Relaxed surfaces of Pd2B2O5 (Pmma)

Miller indices refer to the conventional cell with roughly a = 10.0 Å, b = 3.1 Å, c = 8.5 Å. A slab's termination, or an adsorbate's site, needn't be the most stable one. Unless it was free, the lattice is the bulk crystal's, which may come from another functional.

A (100) slab (16 B, 40 O and 16 Pd atoms), relaxed in r2SCAN with the first 36 atoms held:
72
Lattice="6.0928 0 0 0 8.5688 0 0 0 33.3013" pbc="T T F"
B 0 2.168 12.209
B 3.046 2.168 12.209
O 0 3.536 12.359
O 3.046 3.536 12.359
O 0 1.349 13.317
O 3.046 1.349 13.317
Pd 1.523 0 13.488
Pd 4.57 0 13.488
Pd 1.523 4.284 13.488
Pd 4.57 4.284 13.488
O 0 7.22 13.659
O 3.046 7.22 13.659
O 0 5.033 14.616
O 3.046 5.033 14.616
B 0 6.401 14.766
B 3.046 6.401 14.766
O 0 6.965 16.022
O 3.046 6.965 16.022
B 0 6.401 17.279
B 3.046 6.401 17.279
O 0 5.033 17.428
O 3.046 5.033 17.428
O 0 7.22 18.386
O 3.046 7.22 18.386
Pd 1.523 0 18.557
Pd 4.57 0 18.557
Pd 1.523 4.284 18.557
Pd 4.57 4.284 18.557
O 0 1.349 18.728
O 3.046 1.349 18.728
O 0 3.536 19.686
O 3.046 3.536 19.686
B 0 2.168 19.835
B 3.046 2.168 19.835
O 0 1.603 21.092
O 3.046 1.603 21.092
O 3.066 5.222 6.924
O 0.493 4.885 7.168
B 3.789 5.934 7.747
B 0.447 5.999 7.868
O 0.663 7.273 8.016
O 3.758 7.228 8.137
Pd 2.049 4.16 8.306
Pd 2.214 8.541 8.39
Pd 5.239 8.548 8.482
O 0.662 1.273 8.679
O 3.692 1.307 8.674
Pd 5.153 4.669 8.675
O 3.557 3.531 9.525
B 3.485 2.19 9.735
O 0.865 3.406 9.699
B 0.548 2.114 9.783
O 0.043 1.586 10.962
O 3.16 1.619 10.954
B 0.484 2.069 22.303
B 3.584 2.069 22.287
O 0.718 3.399 22.479
O 3.747 3.398 22.508
O 0.828 7.075 23.208
Pd 2.28 8.407 23.211
O 3.851 1.127 23.256
O 0.688 1.162 23.325
O 3.769 7.049 23.469
Pd 5.356 8.274 23.498
Pd 2.185 4.141 23.645
Pd 5.255 4.232 23.585
B 3.288 6.254 24.532
O 0.659 5.036 24.577
B 0.866 6.481 24.647
O 3.749 4.968 24.686
O 2.189 6.686 25.208
O 5.873 7.253 25.166
